Relaxed surfaces of Fe3Ni12Ge (P4/mmm)

Miller indices refer to the conventional cell with roughly a = 3.6 Å, c = 14.1 Å. A slab's termination, or an adsorbate's site, needn't be the most stable one. Unless it was free, the lattice is the bulk crystal's, which may come from another functional.

A (001) slab with O added as an adsorbate (Fe6Ge2Ni24O, net moment 31.5 μB), relaxed in RPBE with the first 24 atoms held:
33
Lattice="3.5924 3.5924 0 -3.5924 3.5924 0 0 0 26.6271" pbc="T T F"
Ni -1.796 1.796 5.821
Ni 1.796 1.796 5.821
Ge 0 0 5.873
Ge 0 3.592 5.873
Ni 0 1.796 7.644
Ni -1.796 3.592 7.644
Ni 1.796 3.592 7.644
Ni 0 5.389 7.644
Fe 0 0 9.417
Ni -1.796 1.796 9.414
Ni 1.796 1.796 9.414
Fe 0 3.592 9.417
Ni 0 1.796 11.198
Ni -1.796 3.592 11.198
Ni 1.796 3.592 11.198
Ni 0 5.389 11.198
Fe 0 0 12.977
Ni -1.796 1.796 12.977
Ni 1.796 1.796 12.977
Fe 0 3.592 12.977
Ni 0 1.796 14.757
Ni -1.796 3.592 14.757
Ni 1.796 3.592 14.757
Ni 0 5.389 14.757
Ni -1.796 1.796 16.46
Fe 0 0 16.581
Ni 1.796 1.796 16.608
Fe 0 3.592 16.581
Ni -0.024 1.796 18.304
Ni -1.796 3.568 18.304
Ni 1.796 3.617 18.304
Ni 0.024 5.389 18.304
O -1.796 1.796 19.19
